Relaxed structures from a DFT study of these cases:
- an O vacancy with added 2 H near the interface of amorphous HfO2 on amorphous SiO2
- an O vacancy near the interface of amorphous HfO2 on amorphous SiO2

They can include metastable forms and reference structures, such as a clean host or a free molecule. Learned potentials proposed many of the starting structures, and made any amorphous part.

A periodic cell (H2Hf40O149Si35, charge +3, net moment 1 μB), relaxed in HSE06:
226
Lattice="11 0 0 0 11 0 0 0 24.3671" pbc="T T T"
Si 8.001 2.422 0.202
O 7.104 3.812 0.189
Hf 3.29 10.779 0.24
O 0.757 8.725 0.38
O 1.23 3.291 0.543
Hf 4.366 7.636 0.907
O 7.032 1.324 0.963
O 9.332 2.877 1.056
Hf 10.72 4.705 1.069
O 8.857 5.887 1.177
O 6.294 8.032 1.197
Hf 10.814 10.319 1.211
O 1.608 0.272 1.313
O 9.055 8.748 1.341
Hf 7.301 10.109 1.472
O 9.099 0.199 1.929
O 3.989 0.895 1.878
O 3.39 9.259 1.923
Hf 2.256 2.152 2.063
O 0.68 5.97 2.296
O 4.21 3.376 2.502
O 3.519 6.711 2.517
Hf 5.693 1.967 2.654
Hf 7.894 4.985 2.683
O 0.244 9.095 2.887
O 5.869 10.813 2.901
O 0.274 1.667 2.97
O 7.436 3.038 3.004
Hf 9.304 1.94 3.064
O 9.785 4.275 3.136
Hf 1.73 7.682 3.233
O 7.634 9.195 3.289
O 1.691 3.647 3.415
Hf 9.402 8.27 3.357
Hf 3.735 10.495 3.502
O 6.039 5.335 3.608
Hf 3.971 5.043 3.693
O 2.627 1.105 3.962
O 8.281 6.528 3.999
O 8.272 0.634 4.33
Hf 0.354 5.101 4.307
O 10.95 7.183 4.452
O 2.759 8.826 4.529
O 5.446 1.708 4.602
O 2.203 6.045 4.643
Hf 6.73 10.177 4.815
Hf 1.146 2.104 4.934
O 10.017 2.458 5.13
O 9.363 9.099 5.243
O 4.735 10.207 5.188
O 3.833 3.908 5.395
Hf 6.684 6.315 5.375
O 6.204 8.248 5.389
O 4.586 6.326 5.535
O 0.32 0.272 5.589
O 1.19 3.976 5.85
O 10.124 5.454 6.028
Hf 9.255 0.381 6.056
Hf 4.209 8.391 6.121
Hf 4.448 2.14 6.244
Hf 9.977 7.496 6.32
O 7.572 4.775 6.509
O 2.411 1.671 6.63
Hf 2.73 5.211 6.619
Hf 9.343 3.648 6.691
O 7.396 10.711 6.657
O 8.12 7.172 7.039
O 8.49 1.894 7.138
Hf 1.023 10.212 7.084
O 2.948 9.81 7.244
O 0.607 8.178 7.292
O 4.971 0.58 7.474
O 3.193 7.051 7.525
O 5.816 2.87 7.559
O 9.983 10.283 7.695
O 5.167 8.708 7.925
O 3.327 3.788 8.026
O 0.028 3.108 8.056
O 1.172 5.602 8.139
Hf 6.87 1.077 8.217
O 5.577 5.731 8.301
Hf 7.667 5.779 8.444
Hf 1.869 2.287 8.508
O 1.007 0.412 8.682
O 8.907 4.154 8.653
Hf 4.104 10.435 8.868
Hf 1.748 7.398 8.993
Hf 5.118 3.87 9.184
Hf 4.784 7.369 9.306
Hf 10.837 4.661 9.393
O 9.518 6.413 9.439
O 3.408 1.385 9.496
O 6.175 10.459 9.491
O 3.186 8.701 9.634
O 8.514 0.94 9.657
Hf 10.169 10.73 9.683
O 6.961 7.323 9.94
O 0.396 8.8 9.893
O 5.961 2.151 10.143
O 6.886 4.595 10.112
O 3.303 6.171 10.069
Hf 8.021 2.926 10.314
O 1.404 3.553 10.321
O 8.985 9.207 10.619
O 0.808 6.242 10.728
H 6.89 6.707 10.686
Hf 10.213 7.583 10.822
Hf 7.026 9.479 10.912
O 9.859 3.654 11.005
O 4.013 3.775 10.992
O 10.915 0.834 11.102
O 5.2 8.368 11.232
O 4.067 10.681 11.228
Hf 4.23 1.759 11.404
Hf 2.542 5.075 11.56
Hf 0.323 2.544 11.864
Si 4.211 9.343 12.1
O 7.281 10.895 12.19
O 2.397 1.93 12.353
O 7.907 2.395 12.472
O 2.874 8.731 12.755
O 9.846 7.182 12.882
O 5.438 1.641 12.962
O 0.986 4.323 13.028
Si 6.947 1.161 13.11
H 8.482 2.883 13.086
O 3.453 5.915 13.103
O 7.358 8.177 13.099
O 5.164 9.69 13.402
Si 1.86 1.443 13.844
O 0.328 1.921 13.779
Si 8.447 7.249 13.85
O 1.954 10.861 13.904
Si 2.221 9.323 14.126
O 7.826 5.835 14.224
O 0.788 8.591 14.24
Si 6.123 8.67 14.178
O 9.588 4.002 14.313
Si 10.763 7.424 14.392
Si 0.211 4.405 14.483
Si 4.315 6.019 14.456
O 5.374 7.287 14.457
O 7.452 0.931 14.607
O 5.079 4.598 14.649
O 0.341 6.023 14.773
O 2.801 2.161 14.9
O 9.346 7.846 15.073
Si 8.406 4.671 15.242
O 7.021 9.422 15.287
O 3.117 9.135 15.435
O 7.191 3.752 15.768
O 3.471 6.247 15.824
Si 7.703 10.856 15.778
O 0.692 3.79 15.877
Si 5.571 3.85 16.011
O 9.267 10.91 16.191
O 4.942 2.379 16.272
Si 3.392 1.927 16.387
O 9.175 5.322 16.474
O 3.058 0.411 16.785
O 0.337 1.373 16.9
Si 3.362 9.844 16.884
O 6.961 0.273 17.128
Si 0.916 2.873 17.196
O 5.038 4.734 17.269
Si 4.164 6.11 17.294
O 4.891 9.808 17.291
O 2.521 2.832 17.407
Si 10 0.64 17.461
O 5.251 7.268 17.569
O 2.505 9.012 17.945
Si 8.955 5.7 18.03
Si 6.145 10.316 18.123
O 9.158 1.825 18.209
O 7.606 6.508 18.154
O 3.032 6.384 18.413
O 0.193 3.411 18.542
O 10.197 6.602 18.483
O 6.959 8.987 18.546
Si 6.444 7.46 18.64
O 10.292 10.535 18.596
O 8.768 4.349 18.869
Si 9.703 3.068 19.11
Si 2.635 7.839 19.059
O 5.854 0.175 19.444
O 1.202 7.724 19.71
Si 10.685 7.273 19.863
O 5.995 7.076 20.145
Si 9.819 10.196 20.111
O 3.713 8.312 20.183
O 9.826 8.59 20.256
O 8.329 10.743 20.416
Si 6.907 0.48 20.629
O 9.619 2.776 20.71
O 7.124 2.066 20.759
O 10.556 6.16 21.037
Si 4.777 7.518 21.117
O 10.865 10.916 21.125
Si 8.273 2.804 21.618
O 3.996 6.243 21.718
O 7.781 4.286 22.019
O 6.208 10.976 21.986
O 5.409 8.479 22.282
Si 0.454 0.369 22.547
O 1.036 1.899 22.536
O 1.15 7.535 22.485
Si 10.79 6.604 22.575
O 2.634 4.122 22.788
O 5.226 4.203 22.785
Si 3.909 5.144 22.911
O 1.763 10.327 22.879
O 9.542 7.482 23.048
Si 6.09 9.762 23.003
O 8.426 2.034 23.057
Si 6.715 4.661 23.18
Si 1.641 8.715 23.429
Si 1.993 2.812 23.485
O 6.813 6.208 23.512
O 10.956 5.394 23.636
O 7.508 9.427 23.733
O 10.471 0.096 23.768
O 3.203 8.672 23.864
O 3.086 1.801 24.132
O 3.946 5.963 24.3
Hf 8.102 7.474 24.323
O 5.258 10.271 24.318

A periodic cell (H2Hf40O149Si35, charge +2), relaxed in HSE06:
226
Lattice="11 0 0 0 11 0 0 0 24.3671" pbc="T T T"
O 7.027 3.696 0.088
Hf 8.024 7.372 0.099
Si 7.979 2.379 0.182
Hf 3.277 10.76 0.239
O 0.775 8.69 0.475
O 1.173 3.277 0.561
O 7.024 1.263 0.949
Hf 4.327 7.602 0.895
O 9.3 2.817 1.064
Hf 10.598 4.651 1.113
O 6.239 8.034 1.215
Hf 10.787 10.31 1.241
O 1.572 0.261 1.288
O 8.721 5.833 1.432
O 9.024 8.725 1.377
Hf 7.257 10.097 1.471
O 3.95 0.889 1.881
O 3.389 9.268 1.886
O 9.061 0.15 1.962
Hf 2.204 2.114 2.063
O 0.647 5.897 2.281
O 4.193 3.379 2.514
O 3.443 6.705 2.479
Hf 5.652 1.955 2.676
O 0.212 9.126 2.935
O 5.808 10.8 2.914
O 0.208 1.573 2.983
O 7.378 3.019 2.96
Hf 9.255 1.9 3.068
Hf 7.896 4.97 3.117
O 9.816 4.156 3.205
Hf 1.651 7.653 3.204
O 7.558 9.193 3.301
O 1.631 3.555 3.417
Hf 9.347 8.326 3.388
Hf 3.69 10.469 3.499
O 5.97 5.517 3.573
Hf 3.978 5.069 3.655
O 2.549 1.04 3.94
Hf 0.393 5.023 4.293
O 8.325 6.691 4.253
O 8.185 0.623 4.35
O 10.922 7.136 4.396
O 2.732 8.777 4.487
O 5.386 1.688 4.632
O 2.196 6.007 4.612
Hf 6.651 10.168 4.82
Hf 1.102 2.022 4.962
O 9.968 2.355 5.181
O 4.655 10.2 5.218
O 9.302 9.107 5.303
O 3.883 3.904 5.353
O 7.607 4.454 5.396
O 6.149 8.241 5.423
Hf 6.568 6.292 5.53
O 4.515 6.316 5.556
O 0.262 0.213 5.668
O 1.246 3.897 5.832
O 10.161 5.319 5.974
Hf 9.18 0.405 6.075
Hf 4.134 8.38 6.116
Hf 9.821 7.324 6.173
Hf 4.449 2.192 6.306
Hf 9.037 3.67 6.501
O 2.424 1.648 6.62
Hf 2.734 5.155 6.574
O 7.292 10.698 6.682
O 8.038 6.784 7.036
O 8.36 1.885 7.178
O 0.399 8.063 7.19
Hf 0.806 10.111 7.183
O 2.738 9.671 7.372
O 4.871 0.567 7.544
O 3.175 7.001 7.46
O 5.882 2.886 7.606
O 9.807 10.347 7.766
O 5.069 8.742 7.903
O 3.384 3.72 7.985
O 1.192 5.561 8.04
O 0.03 3.039 8.106
Hf 6.755 0.987 8.219
O 5.748 5.763 8.2
O 8.852 4.345 8.411
Hf 1.838 2.239 8.477
O 0.894 0.437 8.688
Hf 1.707 7.44 8.759
Hf 7.721 6.014 8.907
Hf 4 10.345 8.935
Hf 5.099 3.99 9.241
Hf 10.793 4.65 9.256
Hf 4.89 7.374 9.347
O 3.31 1.273 9.539
O 9.622 6.452 9.612
O 6.083 10.426 9.594
O 8.414 1.097 9.661
O 3.195 8.511 9.688
O 0.443 8.949 9.662
Hf 10.087 10.844 9.721
O 6.916 7.573 9.881
O 3.743 5.839 10.021
O 5.954 2.193 10.071
O 6.907 4.583 10.189
O 1.376 3.598 10.335
O 1.071 6.317 10.494
Hf 7.957 2.869 10.619
O 9.053 9.276 10.686
O 9.813 3.711 10.922
Hf 10.466 7.771 10.876
O 3.974 3.649 11.023
Hf 7.032 9.37 10.986
O 10.831 0.952 11.137
O 3.932 10.588 11.291
Hf 4.181 1.67 11.412
Hf 2.504 5.003 11.379
O 5.087 8.27 11.402
Hf 0.25 2.637 11.936
H 8.955 6.621 12.17
O 7.3 10.854 12.226
Si 4.177 9.331 12.253
O 2.357 1.912 12.373
O 7.848 2.401 12.474
H 4.17 6.759 12.47
O 0.211 7.773 12.658
O 5.417 1.567 12.927
O 1.113 4.406 13.017
O 3.745 6.06 13
O 7.294 8.186 13.019
O 2.891 8.717 13.02
Si 6.971 1.173 13.094
Si 8.385 7.056 13.478
O 5.205 9.731 13.475
O 0.332 2.009 13.828
Si 1.836 1.446 13.873
O 1.837 10.861 13.938
O 7.713 5.787 14.177
Si 0.041 7.57 14.239
Si 6.223 8.73 14.202
O 9.701 4.177 14.272
Si 2.244 9.393 14.372
Si 0.301 4.552 14.485
Si 4.475 6.074 14.528
O 5.474 7.344 14.546
O 9.439 7.745 14.469
O 7.409 0.947 14.628
O 5.106 4.603 14.651
O 0.481 6.131 14.754
O 2.83 2.075 14.948
O 0.944 8.665 14.964
Si 8.443 4.711 15.178
O 7.15 9.429 15.306
O 3.349 9.392 15.525
O 7.256 3.768 15.771
O 3.524 6.29 15.809
Si 7.766 10.895 15.778
O 0.757 3.878 15.866
Si 5.645 3.861 16.019
O 9.338 10.987 16.166
O 4.986 2.411 16.288
Si 3.434 1.972 16.445
O 9.156 5.433 16.418
O 0.409 1.448 16.899
O 3.135 0.518 17.043
Si 3.437 9.947 17.036
O 7.052 0.253 17.166
Si 0.966 2.963 17.182
O 5.093 4.779 17.25
Si 4.206 6.146 17.301
Si 10.079 0.685 17.444
O 2.573 2.96 17.395
O 4.945 9.83 17.47
O 5.285 7.303 17.589
Si 8.968 5.726 17.993
O 2.511 9.045 17.983
O 9.228 1.844 18.217
O 7.621 6.518 18.201
Si 6.246 10.335 18.199
O 3.054 6.406 18.396
O 0.232 3.482 18.531
O 10.216 6.6 18.49
O 7.024 8.988 18.636
O 10.368 10.564 18.571
Si 6.466 7.474 18.682
O 8.783 4.353 18.796
Si 9.746 3.11 19.094
Si 2.639 7.848 19.069
O 5.935 0.22 19.493
O 1.224 7.664 19.747
Si 10.688 7.264 19.878
Si 9.884 10.216 20.083
O 5.973 7.054 20.164
O 3.713 8.325 20.192
O 9.867 8.613 20.233
O 8.409 10.784 20.402
Si 6.991 0.502 20.67
O 9.665 2.845 20.699
O 7.18 2.088 20.785
O 10.48 6.18 21.069
Si 4.757 7.514 21.131
O 10.922 10.916 21.116
Si 8.331 2.839 21.627
O 3.937 6.26 21.724
O 7.792 4.309 22.007
O 6.314 10.958 22.018
O 5.401 8.477 22.284
Si 0.438 0.339 22.574
O 1 1.873 22.576
Si 10.67 6.591 22.625
O 1.042 7.513 22.557
O 5.19 4.204 22.689
O 2.588 4.11 22.795
Si 3.873 5.127 22.892
O 1.736 10.29 22.923
O 8.502 2.037 23.044
Si 6.109 9.738 23.015
Si 6.677 4.619 23.148
O 9.426 7.453 23.126
Si 1.95 2.807 23.513
Si 1.601 8.677 23.482
O 6.765 6.153 23.555
O 10.797 5.358 23.673
O 10.432 0.021 23.766
O 3.179 8.623 23.849
O 7.486 9.361 23.788
O 3.055 1.802 24.15
O 3.931 5.917 24.294
O 5.236 10.279 24.287

A periodic cell (H2Hf40O149Si35, charge +2), relaxed in HSE06:
226
Lattice="11 0 0 0 11 0 0 0 24.3671" pbc="T T T"
O 7.017 3.694 0.092
Hf 8.009 7.368 0.103
Si 7.969 2.38 0.182
Hf 3.266 10.759 0.234
O 0.771 8.687 0.486
O 1.153 3.275 0.566
Hf 4.317 7.601 0.888
O 7.016 1.267 0.956
O 9.29 2.819 1.064
Hf 10.584 4.652 1.12
O 6.226 8.032 1.209
Hf 10.777 10.312 1.246
O 1.567 0.258 1.295
O 9.018 8.734 1.367
O 8.708 5.86 1.477
Hf 7.251 10.101 1.462
O 3.95 0.894 1.876
O 3.383 9.27 1.883
O 9.052 0.155 1.964
Hf 2.199 2.114 2.06
O 0.653 5.895 2.278
O 4.2 3.388 2.518
O 3.447 6.709 2.486
Hf 5.654 1.963 2.683
O 0.196 9.126 2.936
O 5.809 10.799 2.918
O 0.204 1.577 2.982
O 7.378 3.03 2.98
Hf 9.248 1.904 3.068
O 9.818 4.156 3.212
Hf 7.897 4.985 3.171
Hf 1.639 7.658 3.19
O 7.545 9.175 3.283
O 1.633 3.553 3.421
Hf 9.334 8.312 3.374
Hf 3.697 10.477 3.485
O 5.975 5.508 3.633
Hf 3.986 5.076 3.661
O 2.549 1.039 3.939
O 8.174 0.622 4.348
Hf 0.399 5.025 4.293
O 8.336 6.693 4.315
O 10.925 7.138 4.38
O 2.722 8.787 4.48
O 5.369 1.686 4.634
O 2.195 6.013 4.623
Hf 6.661 10.139 4.816
Hf 1.105 2.022 4.96
O 9.97 2.351 5.186
O 4.662 10.189 5.21
O 9.281 9.12 5.282
O 3.883 3.895 5.358
O 7.629 4.455 5.44
O 6.142 8.206 5.412
O 0.254 0.211 5.645
O 4.488 6.311 5.554
Hf 6.553 6.256 5.635
O 1.251 3.895 5.836
O 10.174 5.33 5.974
Hf 9.173 0.407 6.068
Hf 4.124 8.375 6.071
Hf 9.817 7.335 6.155
Hf 4.442 2.18 6.315
Hf 9.078 3.669 6.526
O 2.414 1.626 6.633
Hf 2.743 5.143 6.57
O 7.288 10.7 6.679
O 8.075 6.833 7.087
O 8.372 1.886 7.196
O 0.397 8.094 7.17
Hf 0.803 10.144 7.174
O 2.709 9.6 7.423
O 3.266 6.966 7.516
O 4.862 0.555 7.563
O 5.883 2.86 7.608
O 5.093 8.777 7.826
O 9.813 10.35 7.762
O 3.393 3.697 7.983
O 1.2 5.618 8.025
O 5.839 5.737 8.047
O 0.056 3.072 8.101
Hf 6.759 0.981 8.221
O 8.894 4.383 8.414
Hf 1.853 2.249 8.506
O 0.877 0.465 8.686
Hf 1.723 7.503 8.719
Hf 7.77 6.022 8.937
Hf 4.029 10.317 8.949
Hf 4.883 7.299 9.142
Hf 5.106 3.962 9.267
Hf 10.846 4.671 9.27
O 3.293 1.219 9.581
O 6.106 10.372 9.594
O 8.411 1.08 9.673
O 9.642 6.455 9.691
O 3.273 8.464 9.682
O 0.477 8.988 9.677
Hf 10.111 10.854 9.726
O 6.806 7.536 9.919
O 3.893 5.749 9.978
O 5.954 2.173 10.078
O 6.912 4.572 10.16
O 1.403 3.614 10.327
O 1.158 6.392 10.487
Hf 7.957 2.846 10.633
O 9.072 9.26 10.671
O 9.813 3.7 10.905
Hf 10.554 7.773 10.912
Hf 7.099 9.356 10.982
O 3.973 3.611 11.068
O 10.822 0.955 11.159
O 4.02 10.513 11.311
Hf 4.145 1.645 11.457
Hf 2.632 5.105 11.472
O 4.94 8.142 11.587
Hf 0.29 2.677 11.889
H 4.887 7.286 12.053
H 8.958 6.65 12.16
O 7.269 10.829 12.225
O 2.343 1.794 12.439
Si 4.107 9.354 12.403
O 7.82 2.373 12.478
O 0.216 7.811 12.716
O 5.398 1.535 12.951
O 1.089 4.415 12.961
O 3.626 6.019 12.983
O 7.26 8.178 13.006
Si 6.952 1.147 13.109
O 2.775 8.851 13.12
Si 8.365 7.051 13.468
O 5.187 9.733 13.563
O 0.311 2.177 13.843
Si 1.726 1.413 13.933
O 1.42 10.85 14.005
O 7.683 5.78 14.146
Si 6.204 8.689 14.24
O 9.639 4.143 14.254
Si 0.01 7.515 14.286
Si 0.256 4.46 14.439
Si 4.355 6.057 14.433
O 5.418 7.316 14.501
O 9.406 7.734 14.474
Si 2.061 9.467 14.465
O 7.414 0.896 14.627
O 5.047 4.604 14.625
O 0.406 6.05 14.721
O 2.777 1.875 15.032
O 0.905 8.559 15.095
Si 8.4 4.701 15.159
O 7.169 9.376 15.32
O 3.2 9.663 15.556
O 7.205 3.768 15.744
O 3.48 6.317 15.777
Si 7.782 10.851 15.781
O 0.709 3.861 15.861
Si 5.593 3.882 15.985
O 9.355 10.963 16.159
O 4.95 2.425 16.275
O 9.106 5.425 16.404
Si 3.417 1.974 16.52
O 0.415 1.438 16.915
Si 3.413 10.029 17.107
O 7.075 0.219 17.168
Si 0.94 2.972 17.183
O 5.051 4.793 17.224
O 3.188 0.6 17.315
Si 4.167 6.161 17.256
Si 10.079 0.67 17.445
O 2.546 3.027 17.381
O 4.954 9.815 17.383
O 5.255 7.305 17.578
Si 8.93 5.708 17.98
O 2.512 9.068 18.014
O 9.215 1.825 18.207
O 7.585 6.499 18.203
Si 6.228 10.311 18.177
O 3.026 6.417 18.369
O 0.202 3.479 18.534
O 10.178 6.578 18.488
O 6.986 8.965 18.646
O 10.362 10.55 18.575
Si 6.428 7.452 18.678
O 8.746 4.331 18.781
Si 9.716 3.096 19.086
Si 2.617 7.842 19.069
O 5.905 0.202 19.465
O 1.194 7.655 19.732
Si 10.66 7.248 19.869
Si 9.861 10.202 20.08
O 5.938 7.03 20.162
O 3.682 8.31 20.207
O 9.84 8.599 20.229
O 8.383 10.773 20.383
Si 6.959 0.482 20.647
O 9.63 2.829 20.691
O 7.145 2.066 20.783
O 10.462 6.172 21.071
Si 4.732 7.496 21.135
O 10.89 10.902 21.123
Si 8.297 2.821 21.62
O 3.91 6.244 21.731
O 7.759 4.292 21.999
O 6.284 10.927 21.993
O 5.383 8.45 22.294
Si 0.415 0.333 22.575
O 0.976 1.867 22.578
Si 10.648 6.591 22.625
O 1.021 7.511 22.562
O 5.167 4.194 22.706
O 2.562 4.106 22.8
Si 3.85 5.118 22.901
O 1.716 10.287 22.926
O 8.48 2.028 23.043
Si 6.091 9.722 23.007
O 9.406 7.454 23.125
Si 6.658 4.61 23.15
Si 1.925 2.803 23.515
Si 1.585 8.674 23.485
O 6.757 6.143 23.559
O 10.768 5.361 23.681
O 10.416 0.018 23.773
O 3.165 8.623 23.848
O 7.47 9.357 23.784
O 3.033 1.802 24.154
O 3.909 5.913 24.301
O 5.222 10.278 24.279

A periodic cell (H2Hf40O149Si35, charge +1, net moment 1 μB), relaxed in HSE06:
226
Lattice="11 0 0 0 11 0 0 0 24.3671" pbc="T T T"
O 7.026 3.713 0.079
Hf 8.021 7.379 0.109
Si 7.971 2.393 0.177
Hf 3.288 10.782 0.224
O 0.767 8.722 0.478
O 1.163 3.279 0.558
O 7.014 1.287 0.946
Hf 4.323 7.623 0.884
O 9.298 2.832 1.046
Hf 10.592 4.665 1.121
O 6.236 8.043 1.194
O 1.592 0.275 1.269
Hf 10.793 10.354 1.263
O 9.028 8.749 1.36
O 8.72 5.873 1.475
Hf 7.263 10.123 1.457
O 9.047 0.176 1.941
O 3.965 0.918 1.866
O 3.414 9.298 1.867
Hf 2.205 2.121 2.063
O 0.668 5.903 2.267
O 4.205 3.416 2.523
O 3.461 6.733 2.479
Hf 5.66 1.989 2.69
O 0.21 9.149 2.93
O 5.825 10.825 2.912
O 0.208 1.537 2.951
O 7.389 3.05 2.969
Hf 9.264 1.92 3.065
O 9.834 4.166 3.198
Hf 7.913 5.001 3.19
Hf 1.654 7.674 3.198
O 7.557 9.194 3.272
O 1.606 3.539 3.412
Hf 9.346 8.33 3.369
Hf 3.718 10.489 3.488
O 5.997 5.538 3.632
Hf 4.016 5.109 3.671
O 2.56 1.049 3.926
O 8.209 0.638 4.33
Hf 0.417 5.035 4.29
O 8.359 6.72 4.308
O 10.943 7.158 4.371
O 2.748 8.803 4.458
O 5.383 1.718 4.634
O 2.212 6.026 4.605
Hf 6.678 10.16 4.816
Hf 1.129 2.029 4.974
O 10.013 2.368 5.159
O 4.684 10.206 5.204
O 3.885 3.92 5.343
O 9.299 9.146 5.27
O 7.671 4.484 5.424
O 6.165 8.226 5.404
O 4.511 6.325 5.564
O 0.304 0.215 5.683
Hf 6.574 6.291 5.651
O 1.267 3.913 5.822
O 10.201 5.362 5.969
Hf 9.22 0.399 6.052
Hf 4.133 8.396 6.103
Hf 9.843 7.366 6.157
Hf 4.467 2.22 6.332
Hf 9.122 3.693 6.523
O 2.435 1.656 6.635
Hf 2.759 5.168 6.578
O 7.321 10.736 6.648
O 8.427 1.908 7.142
O 8.092 6.866 7.073
O 0.419 8.121 7.163
Hf 0.86 10.167 7.237
O 2.776 9.662 7.378
O 4.906 0.621 7.542
O 3.223 7.004 7.478
O 5.912 2.954 7.599
O 5.142 8.75 7.831
O 9.826 10.378 7.769
O 3.417 3.714 7.983
O 1.21 5.596 8.005
O 0.085 3.083 8.088
O 5.846 5.785 8.093
Hf 6.805 1.073 8.167
O 8.9 4.393 8.412
Hf 1.894 2.246 8.519
O 0.869 0.504 8.734
Hf 1.716 7.484 8.729
Hf 7.755 6.047 8.925
Hf 4.196 10.261 8.967
Hf 5.116 4.029 9.278
Hf 10.857 4.682 9.256
Hf 4.901 7.393 9.309
O 6.318 10.547 9.466
O 3.316 1.2 9.602
O 8.483 1.216 9.643
O 9.673 6.483 9.612
O 0.466 8.998 9.65
O 3.198 8.497 9.66
Hf 10.083 10.906 9.732
O 3.877 5.76 9.989
O 6.888 7.523 10.006
O 5.964 2.232 10.087
O 6.926 4.618 10.189
O 1.423 3.587 10.314
O 1.137 6.355 10.463
O 9.043 9.304 10.636
Hf 7.956 2.897 10.657
O 9.845 3.717 10.918
Hf 10.497 7.81 10.864
Hf 7.021 9.407 10.894
O 3.965 3.621 11.095
O 10.808 0.928 11.245
O 4.251 10.479 11.271
Hf 4.176 1.653 11.436
Hf 2.611 5.107 11.474
O 4.745 7.958 11.673
Hf 0.32 2.677 11.849
H 8.93 6.619 12.08
H 4.483 7.145 12.187
O 7.264 10.814 12.229
Si 4.111 9.326 12.377
O 2.358 1.716 12.459
O 7.828 2.367 12.49
O 0.232 7.724 12.644
O 1.134 4.41 12.907
O 5.405 1.533 12.961
O 3.623 6.03 13.025
O 7.244 8.132 12.989
O 2.683 9.06 13.037
Si 6.958 1.132 13.103
Si 8.353 7.001 13.4
O 5.171 9.657 13.569
O 0.404 2.363 13.906
Si 1.755 1.455 13.973
O 7.695 5.714 14.081
Si 0.026 7.412 14.21
Si 6.224 8.639 14.226
O 1.288 10.937 14.159
O 9.643 4.068 14.294
Si 0.287 4.314 14.423
O 9.421 7.657 14.397
Si 1.984 9.522 14.442
Si 4.37 6.037 14.472
O 7.427 0.887 14.626
O 5.452 7.271 14.573
O 5.036 4.571 14.658
O 0.405 5.948 14.659
O 0.893 8.5 15.007
O 2.834 1.899 15.051
Si 8.411 4.689 15.148
O 7.196 9.354 15.293
O 3.147 9.659 15.524
O 7.218 3.77 15.768
O 3.483 6.293 15.811
Si 7.806 10.825 15.756
O 0.737 3.885 15.926
Si 5.611 3.866 16.015
O 9.382 10.956 16.14
O 4.987 2.405 16.331
O 9.082 5.474 16.38
Si 3.449 1.959 16.552
O 0.437 1.434 16.921
Si 3.424 10.003 17.066
O 7.115 0.184 17.157
Si 0.969 2.963 17.217
O 3.204 0.571 17.315
O 5.066 4.778 17.254
Si 4.171 6.138 17.286
O 4.978 9.801 17.3
Si 10.094 0.666 17.429
O 2.576 2.998 17.427
O 5.249 7.288 17.617
Si 8.941 5.718 17.963
O 2.55 9.038 17.994
Si 6.228 10.293 18.142
O 9.227 1.823 18.188
O 7.597 6.493 18.245
O 3.029 6.39 18.403
O 10.191 6.584 18.48
O 0.234 3.445 18.579
O 10.373 10.55 18.567
O 8.779 4.327 18.744
Si 6.429 7.438 18.705
O 6.968 8.956 18.659
Si 9.726 3.086 19.08
Si 2.631 7.833 19.072
O 5.892 0.2 19.421
O 1.2 7.676 19.726
Si 10.667 7.258 19.862
Si 9.86 10.21 20.069
O 5.946 7.022 20.192
O 3.695 8.314 20.207
O 9.841 8.606 20.22
O 8.376 10.778 20.348
Si 6.944 0.474 20.609
O 9.607 2.82 20.682
O 7.124 2.058 20.765
O 10.475 6.185 21.066
Si 4.732 7.498 21.149
O 10.874 10.916 21.123
Si 8.274 2.814 21.607
O 3.896 6.251 21.73
O 6.274 10.903 21.95
O 7.741 4.29 21.974
O 5.38 8.445 22.311
Si 0.414 0.347 22.572
O 0.978 1.882 22.564
Si 10.656 6.605 22.623
O 1.025 7.531 22.561
O 5.165 4.21 22.705
O 2.559 4.119 22.794
Si 3.846 5.129 22.904
O 1.718 10.304 22.905
O 8.461 2.029 23.031
Si 6.103 9.724 22.999
Si 6.661 4.625 23.141
O 9.408 7.464 23.116
Si 1.93 2.81 23.508
O 6.773 6.157 23.543
Si 1.585 8.7 23.483
O 10.778 5.374 23.676
O 10.424 0.042 23.777
O 3.166 8.645 23.841
O 7.485 9.37 23.77
O 3.052 1.813 24.12
O 3.909 5.929 24.298
O 5.242 10.298 24.264
